Relaxed structures: amorphous SiO2/HfO2 with an oxide layer of 75% P and 25% Tl

Each slab has the added oxide between SiO2 below and HfO2 above. Learned potentials melted, quenched and relaxed it. DFT then relaxed only its middle, for up to 12 steps.

A slab (Hf24O112P6Si24Tl2), relaxed in r2SCAN:
168
Lattice="10.5 0 0 0 10.5 0 0 0 30" pbc="T T F"
O 4.976 3.59 5.277
O 7.311 4.863 5.328
O 5.118 6.359 5.337
O 6.064 8.851 5.389
O 5.819 0.955 5.478
O 8.28 0.032 5.609
O 8.697 2.614 5.583
O 0.345 1.408 5.655
O 3.318 1.573 5.755
Si 5.746 4.946 5.793
Si 4.845 2.131 6.029
O 3.46 8.271 5.992
Si 6.719 10.214 6.014
Si 8.514 4.124 6.14
O 9.864 5.05 6.086
Si 5.002 7.804 6.066
Si 9.296 1.217 6.159
Si 1.825 1.175 6.333
O 1.703 10.051 6.338
O 1.164 7.209 6.544
Si 2.095 8.552 6.819
Si 0.31 5.913 7.118
O 5.679 4.941 7.426
O 5.481 2.404 7.539
O 1.847 2.175 7.621
O 7.958 3.794 7.637
O 5.318 7.782 7.667
O 6.62 9.999 7.651
O 9.252 0.925 7.788
O 1.253 4.799 7.85
Si 6.4 3.652 8.11
O 9.771 6.56 8.143
O 2.117 8.838 8.417
Si 1.799 3.466 8.599
Si 5.643 9.071 8.6
O 8.858 8.914 8.817
O 4.357 10.012 8.918
Si 9.113 10.498 9.123
Si 9.23 7.397 9.409
O 3.109 3.9 9.472
Si 3.114 9.208 9.577
O 0.611 3.175 9.713
O 6.385 3.476 9.679
O 0.012 0.099 9.95
O 7.947 6.513 9.936
O 6.218 8.627 10.021
O 8.015 0.568 10.188
O 3.456 7.792 10.189
O 10.279 7.454 10.681
O 2.501 10.218 10.656
Si 1.066 0.202 11.136
Si 3.36 4.305 11.059
P 0.716 3.114 11.269
Si 6.142 3.456 11.262
Si 7.595 6.151 11.499
O 1.399 1.744 11.565
O 4.547 3.314 11.569
O 3.721 5.77 11.567
Si 6.064 8.643 11.635
Si 7.536 0.736 11.731
O 1.886 4.034 11.73
O 6.602 4.917 11.762
Si 3.39 7.379 11.78
O 6.946 2.227 11.947
O 9.936 3.311 11.959
O 6.362 10.175 12.095
O 7.066 7.524 12.175
O 8.949 5.846 12.281
Si 10.19 6.926 12.28
O 4.682 8.249 12.328
O 2.208 7.985 12.603
O 0.696 10.117 12.579
O 8.71 0.351 12.809
O 0.784 6.058 13.032
O 9.546 8.213 13.107
Si 9.81 9.766 13.31
Tl 3.503 0.145 13.657
Tl 10.394 4.372 14.357
O 9.993 10.009 14.943
O 2.007 9.823 15.412
O 3.012 5.853 15.636
O 8.431 5.797 16.026
P 0.64 9.775 15.963
O 3.257 2.112 16.227
O 0.377 8.411 16.698
O 0.371 0.391 17.026
P 2.579 5.471 16.963
O 1.205 4.761 17.135
O 4.711 8.101 17.194
O 4.736 0.195 17.266
O 6.53 4.664 17.345
P 7.894 5.386 17.307
P 3.204 2.696 17.54
O 3.55 4.276 17.629
P 4.117 9.393 17.672
O 8.827 4.509 18.204
O 2.55 6.471 18.191
O 2.608 9.393 18.198
O 1.888 2.506 18.418
O 7.652 6.597 18.38
Hf 0.862 7.828 18.534
O 4.253 2.361 18.707
Hf 0.283 4.2 18.833
O 6.912 2.348 18.907
O 9.813 2.369 18.905
O 7.157 9.516 18.888
Hf 0.482 0.756 18.96
Hf 5.758 4.057 19.101
O 10.382 6.204 19.09
Hf 6.019 7.706 19.136
O 10.211 9.4 19.135
O 5.007 5.97 19.167
O 4.702 9.382 19.218
Hf 5.938 0.644 19.273
O 1.969 4.413 20.189
O 2.05 0.682 20.322
Hf 3.303 6.05 20.298
Hf 8.646 6.062 20.337
O 2.03 7.769 20.294
Hf 8.373 2.513 20.363
O 7.207 4.398 20.42
Hf 8.544 9.449 20.413
Hf 3.031 2.615 20.483
Hf 3.118 9.455 20.496
O 7.338 0.715 20.727
O 7.27 7.648 20.656
O 4.591 0.759 20.83
O 9.797 0.77 20.801
O 4.441 4.13 20.799
O 9.753 4.213 20.797
O 4.51 7.722 20.902
O 9.704 7.743 20.95
O 3.326 2.493 22.506
O 8.578 2.489 22.505
O 3.329 5.986 22.5
O 8.576 5.991 22.501
O 3.326 9.502 22.498
O 8.575 9.501 22.497
O 0.602 2.491 22.704
O 5.852 2.487 22.695
O 0.599 5.988 22.698
O 5.85 5.984 22.701
O 0.6 9.492 22.694
O 5.849 9.487 22.698
Hf 4.733 0.738 22.986
Hf 9.983 0.741 22.989
Hf 4.734 4.234 22.992
Hf 9.986 4.237 22.992
Hf 4.739 7.736 22.988
Hf 9.987 7.741 22.985
Hf 2.07 2.489 24.092
Hf 7.317 2.485 24.087
Hf 2.071 5.988 24.083
Hf 7.322 5.985 24.086
Hf 2.071 9.492 24.082
Hf 7.322 9.489 24.083
O 0.918 0.738 24.516
O 3.36 0.741 24.46
O 6.166 0.738 24.512
O 8.609 0.737 24.462
O 0.921 4.242 24.518
O 3.361 4.239 24.464
O 6.169 4.233 24.517
O 8.609 4.24 24.46
O 0.924 7.74 24.506
O 3.363 7.742 24.453
O 6.175 7.736 24.512
O 8.614 7.742 24.454

A slab (Hf24O112P6Si24Tl2), relaxed in r2SCAN:
168
Lattice="10.5 0 0 0 10.5 0 0 0 31" pbc="T T F"
O 4.485 0.013 5.218
O 4.401 7.62 5.28
O 4.502 2.638 5.764
Si 3.951 9.093 5.816
O 2.312 8.982 5.858
O 3.802 5.15 5.96
Si 5.057 1.201 6.215
O 6.688 1.162 6.38
O 2.048 3.235 6.592
Si 3.596 3.694 6.608
Si 4.222 6.594 6.561
O 0.42 6.954 6.995
Si 1.615 8.083 7.067
O 10.227 4.294 7.217
O 8.996 0.065 7.267
O 5.656 6.439 7.303
O 4.698 9.013 7.28
O 8.428 6.353 7.493
O 2.917 7.122 7.476
Si 7.608 0.792 7.696
O 4.47 0.941 7.732
Si 0.862 3.185 7.692
Si 9.959 5.845 7.734
O 0.477 1.61 7.875
O 0.916 9.347 7.868
Si 10.395 0.1 8.129
O 4.059 3.789 8.156
Si 6.963 6.134 8.195
Si 5.059 10.08 8.428
O 6.933 4.547 8.486
O 8.03 2.126 8.567
O 6.671 10.283 8.595
O 1.39 3.783 9.119
O 10.019 5.528 9.335
Si 7.179 3.239 9.408
O 7.049 7.082 9.506
O 5.735 2.592 9.742
Si 4.329 3.403 9.682
O 10.017 10.311 9.664
O 4.397 9.831 9.845
Si 0.524 4.608 10.259
O 3.226 2.47 10.409
O 4.473 4.736 10.628
O 1.984 10.41 10.679
O 7.824 3.696 10.841
Si 7.611 7.169 11.007
Si 0.414 10.109 10.993
O 1.097 5.852 11.168
Si 3.485 10.017 11.155
O 0.034 3.425 11.292
O 9.161 6.977 11.335
O 0.523 8.591 11.516
O 7.013 8.604 11.55
O 10.188 0.721 11.934
O 6.919 6.006 11.86
Si 0.196 7.045 11.889
O 3.623 8.59 11.894
Si 3.138 2.164 12.005
O 3.938 0.741 12.147
Si 7.344 4.473 12.194
Si 4.539 4.682 12.268
Si 0.161 2.204 12.404
O 1.716 1.925 12.684
O 3.537 3.525 12.784
O 5.925 3.98 12.76
O 4.202 6.142 12.86
P 6.763 9.125 12.999
O 6.634 0.057 13.154
Si 4.056 7.721 13.182
O 8.416 4.476 13.382
O 0.42 6.823 13.458
O 5.597 8.246 13.6
O 8.072 8.486 13.726
O 9.973 2.541 13.811
O 2.971 7.991 14.325
O 10.463 9.373 14.322
Si 8.979 3.533 14.62
P 9.136 8.892 14.836
Hf 1.171 7.708 15.079
Tl 3.373 0.934 15.403
O 7.815 2.806 15.422
Tl 7.081 6.189 15.417
O 8.451 10.109 15.543
O 9.708 4.514 15.692
O 9.352 7.664 15.681
O 4.76 3.068 16.047
O 4.259 5.623 16.096
O 6.191 0.635 16.17
O 1.457 6.138 16.296
P 7.293 10.208 16.621
O 1.585 1.913 16.793
P 4.75 4.365 16.812
O 6.763 8.805 16.848
O 3.774 8.12 17.005
O 0.967 8.741 16.994
Hf 6.79 2.475 17.153
O 6.214 4.541 17.298
Hf 10.407 5.247 17.357
Hf 3.097 6.472 17.695
O 7.969 0.437 17.78
O 3.822 4.44 18.108
P 1.265 2.271 18.198
O 0.82 3.769 18.294
Hf 5.209 8.629 18.3
O 8.895 5.902 18.397
O 5.4 2.211 18.541
P 0.735 8.377 18.46
O 8.128 2.964 18.596
O 1.236 6.886 18.676
O 0.236 1.367 18.89
O 9.783 8.431 18.902
O 2.564 2.089 19.13
O 4.376 7.058 19.256
O 1.634 9.252 19.356
O 4.452 10.065 19.372
O 6.809 8.551 19.556
Hf 8.79 0.931 19.754
Hf 4.409 3.209 19.85
Hf 8.349 7.165 19.932
Hf 2.59 0.289 20.226
Hf 7.858 4.075 20.231
O 6.775 5.887 20.175
O 6.941 0.768 20.387
O 3.791 4.882 20.936
O 8.972 2.505 21.03
O 9.227 5.396 20.971
O 9.449 10.126 21.019
O 6.114 3.369 21.063
Hf 5.757 9.953 21.084
O 1.118 3.612 21.272
Hf 4.964 6.513 21.279
O 3.812 2.181 21.49
O 1.313 0.751 21.626
O 3.704 10.161 21.798
O 8.948 7.632 21.932
O 6.16 8.221 21.958
Hf 0.029 2.361 22.354
O 3.528 7.325 22.377
Hf 2.59 4.051 22.471
Hf 10.093 5.843 22.817
Hf 9.954 9.362 22.836
Hf 5.354 2.421 22.931
O 6.076 5.92 22.903
O 6.188 0.237 22.979
O 1.644 5.607 23.124
Hf 2.547 0.516 23.359
O 9.737 3.941 23.405
Hf 7.409 7.559 23.44
O 9.695 0.773 23.502
O 1.795 2.444 23.531
O 4.429 4.068 23.633
O 7.217 2.648 23.697
O 1.262 9.571 23.663
O 0.175 7.482 23.91
Hf 2.266 7.64 23.914
O 8.473 5.981 24.147
O 8.351 9.239 24.058
O 4.263 1.259 24.183
Hf 7.985 0.897 24.617
O 3.383 9.373 24.615
Hf 5.303 9.824 24.596
Hf 5.071 5.781 24.656
Hf 8.109 4.024 24.831
O 5.869 7.852 24.767
O 3.316 6.513 25.158
O 6.455 4.783 25.63
O 8.708 2.368 25.736
O 6.543 0.205 25.787

A slab (Hf24O112P6Si24Tl2), relaxed in r2SCAN:
168
Lattice="10.5 0 0 0 10.5 0 0 0 30" pbc="T T F"
O 0.985 2.749 5.196
O 1.237 5.369 5.323
O 4.037 5.784 5.394
O 2.299 7.861 5.548
O 2.121 0.061 5.57
O 10.129 0.573 5.571
O 9.185 4.072 5.779
Si 1.067 1.28 5.905
Si 0.334 4.105 5.893
O 6.572 4.59 5.882
Si 2.515 6.272 5.871
O 6.233 7.219 5.942
O 8.583 8.67 5.875
O 7.373 2.01 5.958
Si 5.492 5.781 6.208
Si 7.741 3.559 6.41
Si 1.964 9.177 6.445
O 6.373 9.893 6.415
Si 9.562 9.841 6.484
Si 7.108 8.425 6.574
Si 7.122 0.737 6.973
O 0.416 9.106 6.995
O 8.574 0.166 7.5
O 1.441 1.63 7.474
O 0.587 4.054 7.494
O 2.531 6.176 7.489
O 5.068 5.57 7.768
O 2.905 9.26 7.771
O 3.155 3.699 8.039
O 7.752 3.458 8.065
O 7.347 8.009 8.134
O 6.284 1.317 8.23
Si 1.657 3.068 8.211
Si 3.575 5.255 8.323
Si 6.977 2.498 9.126
O 9.547 8.432 9.219
Si 2.699 9.319 9.37
Si 7.988 8.154 9.59
O 1.549 2.856 9.794
O 1.627 8.187 9.764
O 2.202 0.227 9.885
O 3.365 5.599 9.867
O 8.171 1.889 10.026
O 5.808 3.197 10.004
O 0.177 6.093 10.106
Si 0.177 7.729 10.137
O 3.988 8.82 10.254
O 8.054 6.853 10.611
O 7.264 9.232 10.599
Si 1.892 1.54 10.792
O 0.175 1.29 10.988
O 3.579 2.014 10.961
O 9.789 3.753 11.005
Si 9.371 2.191 11.075
Si 4.837 2.916 11.302
Si 0.093 5.074 11.373
Si 3.142 5.379 11.443
O 10.182 8.11 11.656
Si 3.913 8.343 11.801
O 4.289 4.339 11.925
O 1.639 4.892 11.887
Si 8.907 7.143 12.01
O 3.399 6.839 12.108
Si 6.874 9.054 12.184
O 5.908 2.367 12.421
O 5.396 8.457 12.403
O 1.954 1.144 12.531
O 8.602 1.962 12.499
O 9.611 5.78 12.528
O 2.819 9.261 12.635
O 7.881 7.982 12.941
O 6.989 10.46 12.929
Si 7.14 1.547 13.02
P 2.816 0.165 13.386
O 4.161 0.552 13.806
Tl 6.378 5.244 14.116
O 7.267 1.953 14.635
O 1.8 10.442 14.599
O 9.655 2.836 14.924
O 2.45 2.796 15.018
O 4.26 4.561 15.141
Hf 0.845 1.654 15.188
Tl 2.183 7.915 15.433
P 8.526 1.988 15.529
O 9.226 0.581 15.627
P 3.338 3.702 15.899
O 2.171 4.65 16.541
O 7.052 5.236 16.568
O 4.883 8.401 16.817
O 6.78 10.374 16.818
O 8.073 2.484 16.888
O 7.472 8.119 16.887
O 0.14 8.659 16.959
O 0.763 1.782 17.051
O 3.922 2.939 17.095
P 6.231 9.009 17.204
Hf 8.941 9.57 17.162
P 2.083 5.138 18.039
P 7.198 5.548 17.99
O 0.845 6.005 18.066
O 3.333 5.925 18.345
O 8.585 6.003 18.483
O 6.024 6.372 18.644
O 9.266 0.829 18.653
O 2.411 8.57 18.838
O 5.986 9.067 18.776
O 5.871 1.449 18.928
Hf 7.755 2.3 18.9
O 1.904 3.852 18.899
O 6.965 4.222 18.95
Hf 0.488 7.899 18.917
O 2.389 1.109 18.988
Hf 0.57 2.177 18.988
Hf 4.262 7.772 18.986
O 9.151 8.791 18.994
Hf 4.06 2.328 19.081
O 9.498 3.431 19.537
O 4.494 3.801 20.203
Hf 9.257 5.336 20.334
Hf 2.419 10.217 20.446
Hf 5.922 10.406 20.447
Hf 5.684 5.297 20.474
O 4.204 9.236 20.463
O 0.612 9.259 20.5
Hf 9.241 10.215 20.495
O 0.203 6.594 20.58
O 4.347 6.696 20.731
O 0.515 1.288 20.805
O 7.676 1.423 20.77
O 4.082 1.198 20.875
O 7.557 6.119 20.944
O 7.517 9.378 20.911
O 2.32 0.094 22.521
O 5.829 0.097 22.518
O 9.33 0.097 22.514
O 2.317 5.346 22.523
O 5.827 5.351 22.518
O 9.324 5.35 22.525
O 2.322 2.618 22.721
O 5.825 2.622 22.711
O 9.323 2.624 22.712
O 2.332 7.871 22.718
O 5.832 7.874 22.709
O 9.335 7.872 22.717
Hf 0.571 1.504 23.004
Hf 4.075 1.506 23.006
Hf 7.576 1.506 23
Hf 0.581 6.754 23.011
Hf 4.081 6.757 23.004
Hf 7.581 6.757 23.005
Hf 2.323 4.089 24.106
Hf 5.826 4.091 24.1
Hf 9.323 4.09 24.106
Hf 2.333 9.34 24.106
Hf 5.834 9.339 24.101
Hf 9.334 9.342 24.102
O 0.576 0.129 24.475
O 4.078 0.131 24.474
O 7.585 0.131 24.469
O 0.569 2.938 24.533
O 4.077 2.942 24.531
O 7.573 2.94 24.529
O 0.575 5.379 24.483
O 4.074 5.381 24.472
O 7.572 5.383 24.478
O 0.586 8.187 24.538
O 4.087 8.189 24.532
O 7.581 8.19 24.53

A slab (Hf24O112P6Si24Tl2), relaxed in r2SCAN:
168
Lattice="10.5 0 0 0 10.5 0 0 0 30" pbc="T T F"
O 5.09 1.649 5.206
O 2.459 2.173 5.221
O 3.092 10.142 5.188
O 7.808 2.2 5.471
O 2.63 7.328 5.495
Si 3.602 1.123 5.691
O 6.095 4.151 5.732
O 10.441 2.784 5.786
O 9.418 0.23 5.949
Si 6.279 2.517 5.923
O 2.141 4.635 5.879
O 0.182 6.115 5.941
Si 3.26 8.761 6.038
Si 1.507 3.139 6.118
Si 9.194 1.832 6.247
Si 1.749 6.162 6.271
O 4.846 8.746 6.262
O 8.343 5.433 6.378
O 9.32 8.074 6.505
Si 6.777 5.261 6.723
O 6.265 6.781 6.678
O 7.219 9.412 6.801
Si 9.443 6.507 6.877
Si 8.832 9.543 6.902
Si 6.088 8.315 7.168
O 3.617 1.126 7.322
O 6.202 2.205 7.521
O 2.619 8.9 7.516
O 1.699 2.822 7.713
O 8.988 1.961 7.872
O 1.749 6.509 7.879
O 6.53 4.688 8.223
Si 3.077 2.262 8.349
O 4.138 3.494 8.449
O 9.324 9.931 8.4
O 9.465 6.393 8.509
Si 5.746 3.326 8.6
Si 2.61 7.685 8.591
O 5.972 8.357 8.801
O 3.969 6.852 8.905
Si 9.267 0.899 9.078
O 3.052 1.613 9.811
O 0.102 1.302 9.907
Si 5.053 7.535 9.898
O 2.027 8.415 9.888
O 6.138 2.864 10.086
Si 9.345 6.493 10.091
O 8.09 0.808 10.201
O 8.669 7.92 10.534
O 5.895 6.332 10.571
O 8.358 5.351 10.729
O 0.279 6.427 10.883
O 4.234 8.313 11.039
Si 2.65 9.023 11.299
Si 0.527 0.916 11.439
Si 3.22 1.47 11.403
O 1.097 9.935 11.53
Si 6.997 5.723 11.559
Si 5.995 2.856 11.681
Si 8.133 0.703 11.813
O 3.478 10.432 11.781
O 1.738 1.912 11.991
O 4.431 2.422 12.023
Si 8.405 8.164 12.119
O 6.386 4.351 12.23
O 9.645 1.087 12.325
Si 0.663 7.1 12.306
O 6.987 1.738 12.35
O 7.856 9.675 12.357
O 2.052 7.897 12.45
O 7.408 6.946 12.605
O 9.862 7.949 12.857
O 0.762 5.839 13.34
Tl 0.964 9.597 14.694
P 1.187 5.603 14.825
Tl 3.446 2.248 14.897
O 2.509 4.76 14.89
O 6.008 9.522 14.932
O 3.511 10.122 15.286
O 0.028 4.889 15.521
O 1.706 6.903 15.486
O 4.931 4.48 15.596
O 4.393 7.843 15.842
P 4.694 9.367 15.783
Hf 3.62 6.065 16.148
O 7.41 4.607 16.177
O 9.276 0.208 16.316
O 8.782 8.162 16.407
Hf 7.393 9.782 16.358
P 6.005 4.49 16.718
O 9.301 2.622 16.816
Hf 9.277 4.657 17.185
O 5.273 9.848 17.157
P 8.957 1.274 17.4
O 7.41 0.979 17.544
O 5.476 5.77 17.505
O 5.921 3.253 17.613
P 8.448 7.706 17.834
O 2.74 5.845 17.891
O 0.277 5.963 17.921
O 8.137 6.243 17.941
O 7.098 8.538 17.984
O 9.586 0.986 18.766
P 1.483 6.015 18.809
O 9.306 4.022 18.994
O 9.36 8.168 18.951
O 4.369 7.903 19.271
O 4.271 4.206 19.43
O 4.843 0.827 19.454
Hf 5.751 9.429 19.476
Hf 5.737 2.722 19.608
Hf 5.388 6.045 19.627
O 1.641 7.311 19.591
O 1.514 4.895 19.854
O 6.699 4.624 20.185
O 6.708 7.441 20.329
O 7.443 9.907 20.396
O 7.449 2.233 20.46
O 2.125 2.306 20.602
Hf 8.91 0.827 20.733
O 2.137 9.755 20.678
Hf 8.613 4.162 20.769
Hf 3.085 8.063 20.837
Hf 3.303 0.794 20.889
Hf 2.992 4.02 20.911
Hf 8.579 7.955 20.868
O 4.124 6.088 21.262
O 9.365 6.088 21.261
O 4.637 9.486 21.32
O 4.591 2.591 21.387
O 9.786 2.571 21.395
O 9.763 9.556 21.388
O 3.277 0.816 22.993
O 8.528 0.821 22.982
O 3.273 4.311 22.995
O 8.523 4.317 22.982
O 3.274 7.807 22.995
O 8.525 7.819 22.983
O 0.557 0.816 23.177
O 5.805 0.814 23.187
O 0.553 4.32 23.18
O 5.8 4.311 23.195
O 0.554 7.819 23.179
O 5.803 7.813 23.19
Hf 4.688 2.561 23.482
Hf 9.939 2.567 23.461
Hf 4.688 6.062 23.482
Hf 9.938 6.068 23.463
Hf 4.691 9.563 23.477
Hf 9.94 9.568 23.463
Hf 2.023 0.814 24.574
Hf 7.28 0.815 24.572
Hf 2.021 4.315 24.576
Hf 7.28 4.312 24.574
Hf 2.022 7.814 24.576
Hf 7.278 7.814 24.573
O 8.575 2.567 24.939
O 8.574 6.066 24.94
O 3.318 9.564 24.945
O 8.574 9.57 24.938
O 0.876 2.567 24.99
O 3.318 2.562 24.954
O 6.133 2.561 25.007
O 0.876 6.069 24.995
O 3.319 6.06 24.954
O 6.134 6.066 25.003
O 0.875 9.566 24.998
O 6.132 9.566 25.004

A slab (Hf24O112P6Si24Tl2), relaxed in r2SCAN:
168
Lattice="10.5 0 0 0 10.5 0 0 0 30" pbc="T T F"
O 4.387 8.602 5.178
O 2.157 7.042 5.318
O 7.006 9.18 5.343
O 1.742 9.541 5.396
O 4.971 0.527 5.588
O 9.665 8.575 5.605
Si 2.89 8.423 5.753
Si 5.517 9.542 5.894
O 5.868 2.868 6.032
O 10.315 5.756 5.997
O 10.125 0.453 6.125
O 2.182 4.626 6.057
O 7.888 6.806 6.101
O 8.047 4.34 6.202
Si 8.16 8.385 6.176
Si 0.329 9.527 6.215
O 3.144 2.26 6.34
Si 1.388 6 6.295
Si 4.702 1.822 6.499
O 0.4 2.81 6.516
Si 8.85 5.644 6.666
Si 1.938 3.24 6.82
Si 7.188 3.207 6.924
Si 9.874 1.693 7.097
O 8.286 2.009 7.08
O 3.113 8.473 7.37
O 5.635 9.435 7.508
O 1.496 6.551 7.826
O 8.072 8.752 7.771
O 0.643 9.047 7.753
O 4.987 1.571 8.092
O 8.966 5.626 8.29
Si 1.843 8.073 8.294
O 1.97 3.516 8.405
O 6.578 3.609 8.394
O 10.328 1.296 8.582
Si 6.776 9.222 8.635
Si 5.456 2.719 9.148
O 7.256 0.085 9.371
O 4.187 3.577 9.59
Si 2.658 3.13 9.799
O 2.192 8.25 9.83
O 6.136 8.291 9.794
Si 9.152 5.426 9.899
Si 0.601 1.25 9.997
O 2.21 1.555 9.957
O 0.212 5.486 10.361
O 5.916 2.049 10.518
O 8.52 4.029 10.497
O 8.44 6.676 10.645
O 0.298 10.354 10.72
Si 6.859 0.783 10.777
O 10.496 2.435 10.901
O 2.194 3.928 11.099
Si 5.743 8.631 11.345
O 8.178 1.416 11.433
Si 9.025 2.79 11.443
Si 2.626 7.943 11.361
Si 1.3 5.181 11.53
O 4.189 8.279 11.604
O 2.329 6.405 11.671
O 6.046 10.199 11.656
Si 8.343 7.442 12.058
O 9.395 8.676 12.1
Si 0.238 9.57 12.112
O 6.793 7.834 12.284
O 1.638 8.798 12.313
O 9.16 3.167 12.994
O 0.608 4.904 12.958
O 8.781 6.437 13.245
O 0.174 0.129 13.364
Tl 4.729 5.275 13.619
Si 10.164 4.011 13.917
P 8.812 6.294 14.815
O 0.648 3.181 14.888
O 9.187 4.803 14.95
P 10.289 10.439 14.871
O 6.481 4.011 15.043
O 8.851 10.46 15.098
O 10.27 6.885 15.186
O 4.026 3.566 15.299
O 0.578 9.134 15.252
O 7.684 6.854 15.522
O 0.636 0.928 15.697
O 3.836 6.564 15.677
P 5.353 3.705 15.983
P 0.552 2.432 16.274
P 0.195 7.961 16.264
Tl 6.557 0.013 16.399
O 9.714 2.64 16.931
O 1.82 2.636 17.025
O 5.68 2.561 16.985
P 4.472 6.34 16.995
O 1.404 7.58 17.032
O 9.453 8.338 17.031
O 5.264 4.972 17.063
O 5.554 7.394 17.36
O 3.521 6.327 18.266
O 3.913 1.231 18.816
O 7.509 1.396 18.782
O 0.418 1.384 18.94
O 7.425 3.872 18.943
O 7.412 9.274 18.87
O 3.905 3.731 18.992
O 0.487 3.881 18.997
O 0.55 9.233 18.971
Hf 2.216 2.485 19.124
Hf 5.66 2.539 19.052
Hf 9.218 2.625 19.102
Hf 9.226 8.175 19.093
O 3.945 8.861 19.083
Hf 2.114 7.853 19.153
Hf 5.892 7.945 19.259
O 0.077 6.744 19.436
O 7.791 6.808 19.517
Hf 7.454 0.144 20.438
Hf 3.892 5.12 20.389
Hf 7.293 5.107 20.446
O 5.509 6.326 20.375
Hf 3.935 10.45 20.409
Hf 0.478 0.081 20.475
Hf 0.564 5.129 20.476
O 2.303 6.373 20.524
O 5.691 1.154 20.594
O 2.233 1.14 20.697
O 9.173 1.295 20.706
O 2.199 3.833 20.913
O 5.663 3.845 20.888
O 9.178 4.154 20.852
O 2.164 9.103 20.906
O 5.753 9.159 20.93
O 9.188 9.185 20.872
O 0.437 5.056 22.578
O 3.937 5.056 22.58
O 7.439 5.053 22.579
O 0.445 10.307 22.574
O 3.944 10.302 22.575
O 7.439 10.305 22.578
O 0.438 2.53 22.772
O 3.941 2.528 22.766
O 7.436 2.527 22.77
O 0.434 7.779 22.773
O 3.938 7.777 22.776
O 7.442 7.775 22.767
Hf 2.189 3.646 23.058
Hf 5.687 3.647 23.061
Hf 9.187 3.645 23.061
Hf 2.188 8.893 23.058
Hf 5.691 8.893 23.059
Hf 9.188 8.895 23.058
Hf 0.44 1.058 24.159
Hf 3.941 1.058 24.157
Hf 7.437 1.06 24.161
Hf 0.433 6.308 24.164
Hf 3.935 6.307 24.166
Hf 7.438 6.309 24.163
O 2.186 5.012 24.534
O 5.685 5.015 24.535
O 9.186 5.015 24.534
O 2.193 10.262 24.53
O 5.692 10.265 24.532
O 9.192 10.268 24.526
O 2.192 2.204 24.582
O 5.686 2.208 24.588
O 9.186 2.208 24.588
O 2.182 7.454 24.588
O 5.691 7.456 24.586
O 9.184 7.46 24.593
